Relaxed structures: Mg5SeTe4

Biaxial strain was applied to Mg5SeTe4 in the (001) plane. Positive strain is tensile. Indices refer to the conventional cell of the ordered crystal (I-4m2). The atoms and the rest of the lattice relaxed, so that the only stress is the imposed one.

Mg5SeTe4 (I-4m2), relaxed in PBEsol+SOC (our DFT code):
{"group": "I-4m2", "cell": {"a": 4.498, "c": 31.44}, "sites": [["Mg", "2a", 0, 0, 0], ["Mg", "4e", 0, 0, 0.2076], ["Mg", "4e", 0, 0, 0.3959], ["Se", "2c", 0, 0.5, 0.25], ["Te", "4f", 0, 0.5, 0.052], ["Te", "4f", 0, 0.5, 0.6559]]}

Mg5SeTe4 (I-4m2), relaxed in SCAN (VASP):
{"group": "I-4m2", "cell": {"a": 4.499, "c": 31.535}, "sites": [["Mg", "2a", 0, 0, 0], ["Mg", "4e", 0, 0, 0.2075], ["Mg", "4e", 0, 0, 0.396], ["Se", "2c", 0, 0.5, 0.25], ["Te", "4f", 0, 0.5, 0.052], ["Te", "4f", 0, 0.5, 0.6559]]}

Mg5SeTe4 (I-4m2), relaxed in PBEsol+D3 (SIESTA):
{"group": "I-4m2", "cell": {"a": 4.496, "c": 31.228}, "sites": [["Mg", "2a", 0, 0, 0], ["Mg", "4e", 0, 0, 0.2076], ["Mg", "4e", 0, 0, 0.3958], ["Se", "2c", 0, 0.5, 0.25], ["Te", "4f", 0, 0.5, 0.0521], ["Te", "4f", 0, 0.5, 0.656]]}

Mg5SeTe4 (I-4m2), -1% biaxial strain in the (001) plane, relaxed in r2SCAN (our DFT code):
{"group": "I-4m2", "cell": {"a": 4.465, "c": 32.046}, "sites": [["Mg", "2a", 0, 0, 0], ["Mg", "4e", 0, 0, 0.2072], ["Mg", "4e", 0, 0, 0.3961], ["Se", "2c", 0, 0.5, 0.25], ["Te", "4f", 0, 0.5, 0.0519], ["Te", "4f", 0, 0.5, 0.6556]]}

Mg5SeTe4 (I-4m2), -1% biaxial strain in the (001) plane, relaxed in PBEsol (VASP):
{"group": "I-4m2", "cell": {"a": 4.454, "c": 31.894}, "sites": [["Mg", "2a", 0, 0, 0], ["Mg", "4e", 0, 0, 0.2073], ["Mg", "4e", 0, 0, 0.3961], ["Se", "2c", 0, 0.5, 0.25], ["Te", "4f", 0, 0.5, 0.052], ["Te", "4f", 0, 0.5, 0.6557]]}

Mg5SeTe4 (I-4m2), -1% biaxial strain in the (001) plane, relaxed in PBEsol+SOC (our DFT code):
{"group": "I-4m2", "cell": {"a": 4.453, "c": 31.896}, "sites": [["Mg", "2a", 0, 0, 0], ["Mg", "4e", 0, 0, 0.2073], ["Mg", "4e", 0, 0, 0.3961], ["Se", "2c", 0, 0.5, 0.25], ["Te", "4f", 0, 0.5, 0.0519], ["Te", "4f", 0, 0.5, 0.6557]]}

Mg5SeTe4 (I-4m2), -1% biaxial strain in the (001) plane, relaxed in SCAN (VASP):
{"group": "I-4m2", "cell": {"a": 4.455, "c": 31.965}, "sites": [["Mg", "2a", 0, 0, 0], ["Mg", "4e", 0, 0, 0.2073], ["Mg", "4e", 0, 0, 0.3961], ["Se", "2c", 0, 0.5, 0.25], ["Te", "4f", 0, 0.5, 0.0519], ["Te", "4f", 0, 0.5, 0.6557]]}

Mg5SeTe4 (I-4m2), -1% biaxial strain in the (001) plane, relaxed in PBEsol+D3 (SIESTA):
{"group": "I-4m2", "cell": {"a": 4.45, "c": 31.708}, "sites": [["Mg", "2a", 0, 0, 0], ["Mg", "4e", 0, 0, 0.2072], ["Mg", "4e", 0, 0, 0.3961], ["Se", "2c", 0, 0.5, 0.25], ["Te", "4f", 0, 0.5, 0.0519], ["Te", "4f", 0, 0.5, 0.6557]]}

Mg5SeTe4 (I-4m2), -2% biaxial strain in the (001) plane, relaxed in r2SCAN (our DFT code):
{"group": "I-4m2", "cell": {"a": 4.42, "c": 32.461}, "sites": [["Mg", "2a", 0, 0, 0], ["Mg", "4e", 0, 0, 0.207], ["Mg", "4e", 0, 0, 0.3963], ["Se", "2c", 0, 0.5, 0.25], ["Te", "4f", 0, 0.5, 0.0519], ["Te", "4f", 0, 0.5, 0.6555]]}

Mg5SeTe4 (I-4m2), -2% biaxial strain in the (001) plane, relaxed in PBEsol (VASP):
{"group": "I-4m2", "cell": {"a": 4.409, "c": 32.332}, "sites": [["Mg", "2a", 0, 0, 0], ["Mg", "4e", 0, 0, 0.2071], ["Mg", "4e", 0, 0, 0.3962], ["Se", "2c", 0, 0.5, 0.25], ["Te", "4f", 0, 0.5, 0.0519], ["Te", "4f", 0, 0.5, 0.6555]]}

Mg5SeTe4 (I-4m2), -2% biaxial strain in the (001) plane, relaxed in PBEsol+SOC (our DFT code):
{"group": "I-4m2", "cell": {"a": 4.408, "c": 32.333}, "sites": [["Mg", "2a", 0, 0, 0], ["Mg", "4e", 0, 0, 0.2071], ["Mg", "4e", 0, 0, 0.3963], ["Se", "2c", 0, 0.5, 0.25], ["Te", "4f", 0, 0.5, 0.0519], ["Te", "4f", 0, 0.5, 0.6555]]}

Mg5SeTe4 (I-4m2), -2% biaxial strain in the (001) plane, relaxed in SCAN (VASP):
{"group": "I-4m2", "cell": {"a": 4.41, "c": 32.382}, "sites": [["Mg", "2a", 0, 0, 0], ["Mg", "4e", 0, 0, 0.207], ["Mg", "4e", 0, 0, 0.3963], ["Se", "2c", 0, 0.5, 0.25], ["Te", "4f", 0, 0.5, 0.0518], ["Te", "4f", 0, 0.5, 0.6554]]}

Mg5SeTe4 (I-4m2), -2% biaxial strain in the (001) plane, relaxed in PBEsol+D3 (SIESTA):
{"group": "I-4m2", "cell": {"a": 4.405, "c": 32.159}, "sites": [["Mg", "2a", 0, 0, 0], ["Mg", "4e", 0, 0, 0.2069], ["Mg", "4e", 0, 0, 0.3963], ["Se", "2c", 0, 0.5, 0.25], ["Te", "4f", 0, 0.5, 0.0519], ["Te", "4f", 0, 0.5, 0.6555]]}

Mg5SeTe4 (I-4m2), -3% biaxial strain in the (001) plane, relaxed in r2SCAN (our DFT code):
{"group": "I-4m2", "cell": {"a": 4.375, "c": 32.864}, "sites": [["Mg", "2a", 0, 0, 0], ["Mg", "4e", 0, 0, 0.2068], ["Mg", "4e", 0, 0, 0.3964], ["Se", "2c", 0, 0.5, 0.25], ["Te", "4f", 0, 0.5, 0.0518], ["Te", "4f", 0, 0.5, 0.6553]]}

Mg5SeTe4 (I-4m2), -3% biaxial strain in the (001) plane, relaxed in PBEsol (VASP):
{"group": "I-4m2", "cell": {"a": 4.364, "c": 32.755}, "sites": [["Mg", "2a", 0, 0, 0], ["Mg", "4e", 0, 0, 0.2069], ["Mg", "4e", 0, 0, 0.3964], ["Se", "2c", 0, 0.5, 0.25], ["Te", "4f", 0, 0.5, 0.0518], ["Te", "4f", 0, 0.5, 0.6553]]}

Mg5SeTe4 (I-4m2), -3% biaxial strain in the (001) plane, relaxed in PBEsol+SOC (our DFT code):
{"group": "I-4m2", "cell": {"a": 4.363, "c": 32.755}, "sites": [["Mg", "2a", 0, 0, 0], ["Mg", "4e", 0, 0, 0.2069], ["Mg", "4e", 0, 0, 0.3964], ["Se", "2c", 0, 0.5, 0.25], ["Te", "4f", 0, 0.5, 0.0518], ["Te", "4f", 0, 0.5, 0.6553]]}

Mg5SeTe4 (I-4m2), -3% biaxial strain in the (001) plane, relaxed in SCAN (VASP):
{"group": "I-4m2", "cell": {"a": 4.365, "c": 32.786}, "sites": [["Mg", "2a", 0, 0, 0], ["Mg", "4e", 0, 0, 0.2068], ["Mg", "4e", 0, 0, 0.3964], ["Se", "2c", 0, 0.5, 0.25], ["Te", "4f", 0, 0.5, 0.0518], ["Te", "4f", 0, 0.5, 0.6552]]}

Mg5SeTe4 (I-4m2), -3% biaxial strain in the (001) plane, relaxed in PBEsol+D3 (SIESTA):
{"group": "I-4m2", "cell": {"a": 4.36, "c": 32.597}, "sites": [["Mg", "2a", 0, 0, 0], ["Mg", "4e", 0, 0, 0.2067], ["Mg", "4e", 0, 0, 0.3964], ["Se", "2c", 0, 0.5, 0.25], ["Te", "4f", 0, 0.5, 0.0518], ["Te", "4f", 0, 0.5, 0.6553]]}

Mg5SeTe4 (I-4m2), -3% biaxial strain in the (001) plane, other dimensions held, relaxed in r2SCAN (our DFT code):
{"group": "I-4m2", "cell": {"a": 4.375, "c": 31.615}, "sites": [["Mg", "2a", 0, 0, 0], ["Mg", "4e", 0, 0, 0.2074], ["Mg", "4e", 0, 0, 0.3961], ["Se", "2c", 0, 0.5, 0.25], ["Te", "4f", 0, 0.5, 0.0519], ["Te", "4f", 0, 0.5, 0.6557]]}

Mg5SeTe4 (I-4m2), -3% biaxial strain in the (001) plane, other dimensions held, relaxed in PBEsol (VASP):
{"group": "I-4m2", "cell": {"a": 4.364, "c": 31.441}, "sites": [["Mg", "2a", 0, 0, 0], ["Mg", "4e", 0, 0, 0.2075], ["Mg", "4e", 0, 0, 0.396], ["Se", "2c", 0, 0.5, 0.25], ["Te", "4f", 0, 0.5, 0.052], ["Te", "4f", 0, 0.5, 0.6558]]}

Mg5SeTe4 (I-4m2), -3% biaxial strain in the (001) plane, other dimensions held, relaxed in PBEsol+SOC (our DFT code):
{"group": "I-4m2", "cell": {"a": 4.363, "c": 31.442}, "sites": [["Mg", "2a", 0, 0, 0], ["Mg", "4e", 0, 0, 0.2075], ["Mg", "4e", 0, 0, 0.3961], ["Se", "2c", 0, 0.5, 0.25], ["Te", "4f", 0, 0.5, 0.052], ["Te", "4f", 0, 0.5, 0.6557]]}

Mg5SeTe4 (I-4m2), -3% biaxial strain in the (001) plane, other dimensions held, relaxed in SCAN (VASP):
{"group": "I-4m2", "cell": {"a": 4.365, "c": 31.535}, "sites": [["Mg", "2a", 0, 0, 0], ["Mg", "4e", 0, 0, 0.2074], ["Mg", "4e", 0, 0, 0.3961], ["Se", "2c", 0, 0.5, 0.25], ["Te", "4f", 0, 0.5, 0.052], ["Te", "4f", 0, 0.5, 0.6558]]}

Mg5SeTe4 (I-4m2), -3% biaxial strain in the (001) plane, other dimensions held, relaxed in PBEsol+D3 (SIESTA):
{"group": "I-4m2", "cell": {"a": 4.36, "c": 31.243}, "sites": [["Mg", "2a", 0, 0, 0], ["Mg", "4e", 0, 0, 0.2074], ["Mg", "4e", 0, 0, 0.396], ["Se", "2c", 0, 0.5, 0.25], ["Te", "4f", 0, 0.5, 0.052], ["Te", "4f", 0, 0.5, 0.6558]]}
